Relaxed structures from a DFT study of the reaction AsH2* + H* → AsH* + H2(g) (elimination from an adsorbed fragment; the group's H leaves with the other site's H, and its As atom bonds to that site) at two neighbouring atoms of a step's edge (Si-AsH2 and Si-H) on otherwise H-covered Si(001)-2×1 with unrebonded SB steps

They can include metastable forms and reference structures, such as a clean host or a free molecule. Learned potentials proposed many of the starting structures, and made any amorphous part.

A slab (AsH101Si204), relaxed in r2SCAN+rVV10 with the first 128 atoms held:
306
Lattice="15.3748 0 0 0 30.7495 0 0 0 25" pbc="T T F"
H 1.922 0.789 6
H 5.766 0.789 6
H 9.609 0.789 6
H 13.453 0.789 6
H 1.922 3.055 6
H 5.766 3.055 6
H 9.609 3.055 6
H 13.453 3.055 6
H 1.922 4.633 6
H 5.766 4.633 6
H 9.609 4.633 6
H 13.453 4.633 6
H 1.922 6.899 6
H 5.766 6.899 6
H 9.609 6.899 6
H 13.453 6.899 6
H 1.922 8.476 6
H 5.766 8.476 6
H 9.609 8.476 6
H 13.453 8.476 6
H 1.922 10.742 6
H 5.766 10.742 6
H 9.609 10.742 6
H 13.453 10.742 6
H 1.922 12.32 6
H 5.766 12.32 6
H 9.609 12.32 6
H 13.453 12.32 6
H 1.922 14.586 6
H 5.766 14.586 6
H 9.609 14.586 6
H 13.453 14.586 6
H 1.922 16.164 6
H 5.766 16.164 6
H 9.609 16.164 6
H 13.453 16.164 6
H 1.922 18.43 6
H 5.766 18.43 6
H 9.609 18.43 6
H 13.453 18.43 6
H 1.922 20.007 6
H 5.766 20.007 6
H 9.609 20.007 6
H 13.453 20.007 6
H 1.922 22.273 6
H 5.766 22.273 6
H 9.609 22.273 6
H 13.453 22.273 6
H 1.922 23.851 6
H 5.766 23.851 6
H 9.609 23.851 6
H 13.453 23.851 6
H 1.922 26.117 6
H 5.766 26.117 6
H 9.609 26.117 6
H 13.453 26.117 6
H 1.922 27.695 6
H 5.766 27.695 6
H 9.609 27.695 6
H 13.453 27.695 6
H 1.922 29.961 6
H 5.766 29.961 6
H 9.609 29.961 6
H 13.453 29.961 6
Si 1.922 1.922 6.968
Si 5.766 1.922 6.968
Si 9.609 1.922 6.968
Si 13.453 1.922 6.968
Si 1.922 5.766 6.968
Si 5.766 5.766 6.968
Si 9.609 5.766 6.968
Si 13.453 5.766 6.968
Si 1.922 9.609 6.968
Si 5.766 9.609 6.968
Si 9.609 9.609 6.968
Si 13.453 9.609 6.968
Si 1.922 13.453 6.968
Si 5.766 13.453 6.968
Si 9.609 13.453 6.968
Si 13.453 13.453 6.968
Si 1.922 17.297 6.968
Si 5.766 17.297 6.968
Si 9.609 17.297 6.968
Si 13.453 17.297 6.968
Si 1.922 21.14 6.968
Si 5.766 21.14 6.968
Si 9.609 21.14 6.968
Si 13.453 21.14 6.968
Si 1.922 24.984 6.968
Si 5.766 24.984 6.968
Si 9.609 24.984 6.968
Si 13.453 24.984 6.968
Si 1.922 28.828 6.968
Si 5.766 28.828 6.968
Si 9.609 28.828 6.968
Si 13.453 28.828 6.968
Si 0 1.922 8.327
Si 3.844 1.922 8.327
Si 7.687 1.922 8.327
Si 11.531 1.922 8.327
Si 0 5.766 8.327
Si 3.844 5.766 8.327
Si 7.687 5.766 8.327
Si 11.531 5.766 8.327
Si 0 9.609 8.327
Si 3.844 9.609 8.327
Si 7.687 9.609 8.327
Si 11.531 9.609 8.327
Si 0 13.453 8.327
Si 3.844 13.453 8.327
Si 7.687 13.453 8.327
Si 11.531 13.453 8.327
Si 0 17.297 8.327
Si 3.844 17.297 8.327
Si 7.687 17.297 8.327
Si 11.531 17.297 8.327
Si 0 21.14 8.327
Si 3.844 21.14 8.327
Si 7.687 21.14 8.327
Si 11.531 21.14 8.327
Si 0 24.984 8.327
Si 3.844 24.984 8.327
Si 7.687 24.984 8.327
Si 11.531 24.984 8.327
Si 0 28.828 8.327
Si 3.844 28.828 8.327
Si 7.687 28.828 8.327
Si 11.531 28.828 8.327
Si 0 0.002 9.624
Si 3.844 0.001 9.624
Si 7.688 0.001 9.624
Si 11.532 0.001 9.624
Si 0.003 7.686 9.625
Si 3.846 7.686 9.625
Si 7.688 7.685 9.625
Si 11.536 7.685 9.621
Si 0.002 3.843 9.744
Si 3.839 3.841 9.74
Si 7.689 3.841 9.742
Si 11.537 3.84 9.739
Si 3.867 11.513 9.723
Si 7.67 11.513 9.72
Si 11.542 11.514 9.722
Si 15.357 11.513 9.717
Si 3.857 15.374 9.683
Si 7.668 15.371 9.689
Si 11.539 15.368 9.695
Si 15.35 15.372 9.687
Si 3.876 19.221 9.68
Si 7.653 19.22 9.681
Si 11.568 19.221 9.679
Si 15.341 19.219 9.681
Si 3.864 23.066 9.686
Si 7.667 23.066 9.686
Si 11.553 23.066 9.685
Si 15.356 23.066 9.686
Si 3.861 26.924 9.714
Si 7.67 26.924 9.714
Si 11.549 26.924 9.713
Si 15.358 26.924 9.714
Si 1.922 0.021 10.932
Si 5.766 0.004 10.932
Si 9.61 0.016 10.931
Si 13.453 0.006 10.932
Si 1.925 7.667 10.933
Si 5.767 7.681 10.936
Si 9.615 7.653 10.924
Si 13.456 7.68 10.933
Si 9.613 19.224 10.945
Si 1.917 15.329 10.995
Si 9.597 15.31 11.02
Si 1.922 19.22 10.953
Si 1.922 23.111 10.994
Si 9.611 23.112 10.99
Si 9.61 26.995 11.049
Si 5.76 3.832 11.138
Si 9.618 3.827 11.139
Si 13.455 3.841 11.15
Si 1.923 11.442 11.055
Si 9.602 11.433 11.069
Si 13.45 11.518 11.145
Si 5.759 15.399 11.09
Si 13.447 15.387 11.102
Si 5.763 19.229 11.121
Si 13.454 19.223 11.123
Si 5.765 23.057 11.098
Si 13.454 23.054 11.098
Si 5.765 26.921 11.139
Si 13.454 26.92 11.138
Si 1.922 26.994 11.051
Si 1.922 3.842 11.153
Si 5.774 11.518 11.16
Si 1.917 13.383 12.335
Si 1.921 17.289 12.268
Si 9.613 17.296 12.259
Si 1.922 21.152 12.267
Si 9.611 21.156 12.264
Si 1.923 25.056 12.333
Si 9.611 25.057 12.33
Si 1.922 1.831 12.416
Si 5.765 1.822 12.409
Si 9.611 1.825 12.414
Si 13.454 1.824 12.411
Si 5.757 5.843 12.392
Si 9.626 5.831 12.394
Si 1.924 5.855 12.416
Si 13.457 5.859 12.409
Si 1.928 9.486 12.403
Si 5.778 9.492 12.431
Si 9.612 9.463 12.401
Si 13.455 9.5 12.411
Si 9.586 13.356 12.384
Si 1.922 28.949 12.399
Si 5.766 28.934 12.408
Si 9.61 28.947 12.4
Si 13.454 28.935 12.407
Si 5.763 13.507 12.492
Si 13.444 13.484 12.501
Si 5.762 17.309 12.515
Si 13.454 17.3 12.519
Si 13.454 21.147 12.52
Si 5.765 21.151 12.52
Si 5.766 24.961 12.495
Si 13.455 24.959 12.494
Si 0 1.21 13.629
Si 3.845 1.209 13.628
Si 7.687 1.21 13.626
Si 11.533 1.208 13.628
Si 7.693 6.408 13.592
Si 0.002 6.475 13.628
Si 3.849 6.468 13.628
Si 11.534 6.464 13.625
Si 7.703 8.8 13.612
Si 0.004 8.886 13.625
Si 3.848 8.881 13.633
Si 11.534 8.876 13.626
Si 0.001 29.548 13.624
Si 3.843 29.547 13.624
Si 7.688 29.548 13.623
Si 11.532 29.546 13.624
Si 7.799 17.365 13.739
Si 0.066 13.484 13.771
Si 3.771 13.489 13.766
Si 11.456 13.485 13.791
Si 7.723 13.557 13.81
Si 0.11 17.302 13.76
Si 3.733 17.304 13.761
Si 11.421 17.314 13.755
Si 0.111 21.143 13.76
Si 3.733 21.144 13.761
Si 7.799 21.173 13.756
Si 11.422 21.151 13.758
Si 0.072 24.96 13.767
Si 3.773 24.961 13.768
Si 7.76 24.978 13.765
Si 11.462 24.966 13.764
H 0.083 12.268 14.644
H 3.763 12.271 14.637
H 0.088 26.178 14.638
H 3.755 26.179 14.638
H 7.778 26.206 14.62
H 11.445 26.186 14.632
H 11.471 12.282 14.682
H 3.849 1.738 15.024
H 7.685 1.74 15.022
H 11.533 1.738 15.024
H 15.372 1.738 15.025
H -0.001 5.945 15.024
H 3.855 5.932 15.021
H 7.691 5.889 14.992
H 11.532 5.93 15.019
H 7.747 9.207 15.041
H 0.01 9.415 15.021
H 3.833 9.405 15.03
H 11.519 9.405 15.021
Si 0.714 15.393 14.996
Si 3.126 15.394 14.996
Si 10.812 15.412 14.994
Si 8.405 15.477 14.971
Si 0.718 19.223 14.979
Si 3.125 19.224 14.979
Si 10.813 19.234 14.977
Si 8.408 19.263 14.975
Si 0.717 23.053 14.996
Si 3.128 23.054 14.996
Si 8.406 23.077 14.995
Si 10.817 23.062 14.994
H 0.008 29.018 15.019
H 3.836 29.018 15.019
H 7.695 29.021 15.019
H 11.525 29.017 15.019
As 7.362 11.911 15.513
H 8.815 11.928 15.967
H 0.179 15.412 16.389
H 3.662 15.41 16.389
H 11.339 15.437 16.39
H 7.86 15.484 16.361
H 0.18 19.222 16.372
H 3.662 19.222 16.372
H 7.864 19.242 16.366
H 11.352 19.231 16.369
H 0.18 23.034 16.388
H 3.664 23.034 16.389
H 7.868 23.047 16.387
H 11.354 23.04 16.387
H 6.994 13.018 16.489

A slab (AsH99Si204), relaxed in r2SCAN+rVV10 with the first 128 atoms held:
304
Lattice="15.3748 0 0 0 30.7495 0 0 0 25" pbc="T T F"
H 1.922 0.789 6
H 5.766 0.789 6
H 9.609 0.789 6
H 13.453 0.789 6
H 1.922 3.055 6
H 5.766 3.055 6
H 9.609 3.055 6
H 13.453 3.055 6
H 1.922 4.633 6
H 5.766 4.633 6
H 9.609 4.633 6
H 13.453 4.633 6
H 1.922 6.899 6
H 5.766 6.899 6
H 9.609 6.899 6
H 13.453 6.899 6
H 1.922 8.476 6
H 5.766 8.476 6
H 9.609 8.476 6
H 13.453 8.476 6
H 1.922 10.742 6
H 5.766 10.742 6
H 9.609 10.742 6
H 13.453 10.742 6
H 1.922 12.32 6
H 5.766 12.32 6
H 9.609 12.32 6
H 13.453 12.32 6
H 1.922 14.586 6
H 5.766 14.586 6
H 9.609 14.586 6
H 13.453 14.586 6
H 1.922 16.164 6
H 5.766 16.164 6
H 9.609 16.164 6
H 13.453 16.164 6
H 1.922 18.43 6
H 5.766 18.43 6
H 9.609 18.43 6
H 13.453 18.43 6
H 1.922 20.007 6
H 5.766 20.007 6
H 9.609 20.007 6
H 13.453 20.007 6
H 1.922 22.273 6
H 5.766 22.273 6
H 9.609 22.273 6
H 13.453 22.273 6
H 1.922 23.851 6
H 5.766 23.851 6
H 9.609 23.851 6
H 13.453 23.851 6
H 1.922 26.117 6
H 5.766 26.117 6
H 9.609 26.117 6
H 13.453 26.117 6
H 1.922 27.695 6
H 5.766 27.695 6
H 9.609 27.695 6
H 13.453 27.695 6
H 1.922 29.961 6
H 5.766 29.961 6
H 9.609 29.961 6
H 13.453 29.961 6
Si 1.922 1.922 6.968
Si 5.766 1.922 6.968
Si 9.609 1.922 6.968
Si 13.453 1.922 6.968
Si 1.922 5.766 6.968
Si 5.766 5.766 6.968
Si 9.609 5.766 6.968
Si 13.453 5.766 6.968
Si 1.922 9.609 6.968
Si 5.766 9.609 6.968
Si 9.609 9.609 6.968
Si 13.453 9.609 6.968
Si 1.922 13.453 6.968
Si 5.766 13.453 6.968
Si 9.609 13.453 6.968
Si 13.453 13.453 6.968
Si 1.922 17.297 6.968
Si 5.766 17.297 6.968
Si 9.609 17.297 6.968
Si 13.453 17.297 6.968
Si 1.922 21.14 6.968
Si 5.766 21.14 6.968
Si 9.609 21.14 6.968
Si 13.453 21.14 6.968
Si 1.922 24.984 6.968
Si 5.766 24.984 6.968
Si 9.609 24.984 6.968
Si 13.453 24.984 6.968
Si 1.922 28.828 6.968
Si 5.766 28.828 6.968
Si 9.609 28.828 6.968
Si 13.453 28.828 6.968
Si 0 1.922 8.327
Si 3.844 1.922 8.327
Si 7.687 1.922 8.327
Si 11.531 1.922 8.327
Si 0 5.766 8.327
Si 3.844 5.766 8.327
Si 7.687 5.766 8.327
Si 11.531 5.766 8.327
Si 0 9.609 8.327
Si 3.844 9.609 8.327
Si 7.687 9.609 8.327
Si 11.531 9.609 8.327
Si 0 13.453 8.327
Si 3.844 13.453 8.327
Si 7.687 13.453 8.327
Si 11.531 13.453 8.327
Si 0 17.297 8.327
Si 3.844 17.297 8.327
Si 7.687 17.297 8.327
Si 11.531 17.297 8.327
Si 0 21.14 8.327
Si 3.844 21.14 8.327
Si 7.687 21.14 8.327
Si 11.531 21.14 8.327
Si 0 24.984 8.327
Si 3.844 24.984 8.327
Si 7.687 24.984 8.327
Si 11.531 24.984 8.327
Si 0 28.828 8.327
Si 3.844 28.828 8.327
Si 7.687 28.828 8.327
Si 11.531 28.828 8.327
Si 0 0.001 9.624
Si 3.844 0.001 9.624
Si 7.687 0.002 9.624
Si 11.531 0.002 9.624
Si 0.002 7.684 9.623
Si 3.842 7.684 9.623
Si 7.689 7.685 9.623
Si 11.53 7.685 9.623
Si 0.001 3.842 9.744
Si 3.842 3.842 9.744
Si 7.688 3.842 9.743
Si 11.531 3.842 9.743
Si 3.864 11.516 9.723
Si 7.674 11.512 9.717
Si 11.544 11.512 9.717
Si 15.354 11.516 9.723
Si 3.881 15.357 9.713
Si 7.632 15.383 9.662
Si 11.587 15.383 9.662
Si 15.338 15.357 9.712
Si 3.876 19.219 9.681
Si 7.653 19.22 9.682
Si 11.565 19.22 9.682
Si 15.342 19.219 9.681
Si 3.863 23.065 9.686
Si 7.667 23.066 9.686
Si 11.552 23.066 9.686
Si 15.356 23.065 9.686
Si 3.86 26.923 9.714
Si 7.67 26.924 9.714
Si 11.549 26.924 9.714
Si 15.358 26.923 9.714
Si 1.922 0.018 10.932
Si 5.766 0.003 10.932
Si 9.609 0.024 10.932
Si 13.453 0.003 10.932
Si 1.922 7.663 10.932
Si 5.765 7.666 10.927
Si 9.609 7.68 10.931
Si 13.453 7.666 10.927
Si 9.609 15.455 10.861
Si 1.922 15.315 11.003
Si 1.922 19.212 10.955
Si 9.609 19.25 10.953
Si 1.922 23.106 10.995
Si 9.609 23.126 10.991
Si 9.609 27.002 11.049
Si 5.764 3.836 11.147
Si 9.609 3.842 11.148
Si 13.454 3.836 11.148
Si 1.922 11.441 11.059
Si 9.609 11.476 11.06
Si 5.763 19.211 11.122
Si 13.455 19.212 11.122
Si 5.764 23.049 11.098
Si 13.454 23.049 11.098
Si 5.765 26.918 11.139
Si 13.454 26.918 11.139
Si 1.922 26.991 11.053
Si 1.922 3.839 11.151
Si 5.777 11.499 11.153
Si 13.442 11.499 11.153
Si 5.793 15.334 11.164
Si 13.425 15.334 11.164
Si 9.609 13.557 12.14
Si 1.922 17.279 12.27
Si 9.609 17.325 12.26
Si 1.922 21.145 12.268
Si 9.609 21.177 12.268
Si 1.922 25.052 12.335
Si 9.609 25.067 12.333
Si 1.922 1.828 12.416
Si 5.765 1.821 12.41
Si 9.609 1.833 12.416
Si 13.454 1.821 12.41
Si 1.922 5.85 12.414
Si 5.764 5.849 12.407
Si 13.455 5.849 12.407
Si 9.609 5.857 12.402
Si 1.922 9.481 12.402
Si 5.766 9.479 12.403
Si 9.609 9.5 12.413
Si 13.452 9.479 12.403
Si 1.922 13.375 12.352
Si 1.922 28.947 12.399
Si 5.766 28.932 12.408
Si 13.453 28.932 12.408
Si 9.609 28.953 12.398
Si 5.763 17.29 12.524
Si 13.455 17.29 12.525
Si 5.764 21.139 12.52
Si 13.454 21.139 12.52
Si 5.764 24.955 12.494
Si 13.454 24.955 12.494
Si 5.845 13.394 12.601
Si 13.374 13.394 12.601
Si -0.001 1.208 13.629
Si 3.844 1.208 13.628
Si 7.687 1.21 13.628
Si 11.532 1.211 13.628
Si -0.001 6.467 13.627
Si 3.845 6.467 13.627
Si 7.687 6.462 13.619
Si 11.532 6.462 13.619
Si 0 8.878 13.623
Si 3.844 8.878 13.623
Si 7.686 8.869 13.622
Si 11.532 8.869 13.622
Si 0.001 29.546 13.624
Si 3.843 29.546 13.624
Si 7.688 29.549 13.624
Si 11.531 29.549 13.624
Si 0.06 13.452 13.8
Si 3.784 13.452 13.8
Si 7.979 13.498 13.781
Si 11.239 13.498 13.781
Si 0.112 17.288 13.765
Si 3.732 17.288 13.765
Si 7.793 17.336 13.753
Si 11.426 17.336 13.753
Si 0.111 21.133 13.761
Si 3.733 21.133 13.761
Si 7.797 21.164 13.759
Si 11.421 21.164 13.759
Si 0.071 24.953 13.769
Si 3.773 24.953 13.769
Si 7.757 24.973 13.766
Si 11.461 24.973 13.766
H 0.087 26.169 14.642
H 3.756 26.169 14.642
H 7.768 26.196 14.629
H 11.451 26.196 14.629
H 0.135 12.248 14.687
H 3.709 12.248 14.686
As 9.609 11.933 14.836
H 3.847 1.736 15.025
H 7.683 1.739 15.025
H 11.536 1.739 15.024
H 15.371 1.737 15.025
H 3.848 5.937 15.023
H 7.688 5.932 15.015
H 11.53 5.932 15.015
H 15.371 5.937 15.023
H 0.001 9.408 15.019
H 3.843 9.408 15.018
H 7.671 9.382 15.023
H 11.548 9.382 15.023
Si 0.715 15.376 15.003
Si 3.129 15.376 15.002
Si 8.416 15.45 14.989
Si 10.803 15.45 14.989
Si 0.718 19.212 14.98
Si 3.125 19.212 14.98
Si 8.407 19.249 14.974
Si 10.812 19.249 14.974
Si 0.716 23.044 14.995
Si 3.128 23.044 14.995
Si 8.403 23.071 14.997
Si 10.815 23.071 14.997
H 0.008 29.016 15.019
H 3.835 29.016 15.019
H 7.697 29.019 15.019
H 11.521 29.02 15.019
H 9.609 12.573 16.223
H 0.188 15.41 16.399
H 3.656 15.41 16.399
H 7.845 15.406 16.368
H 11.374 15.405 16.368
H 0.182 19.214 16.374
H 3.662 19.214 16.374
H 7.868 19.238 16.367
H 11.351 19.238 16.367
H 0.18 23.026 16.388
H 3.663 23.026 16.388
H 7.867 23.049 16.389
H 11.352 23.049 16.389
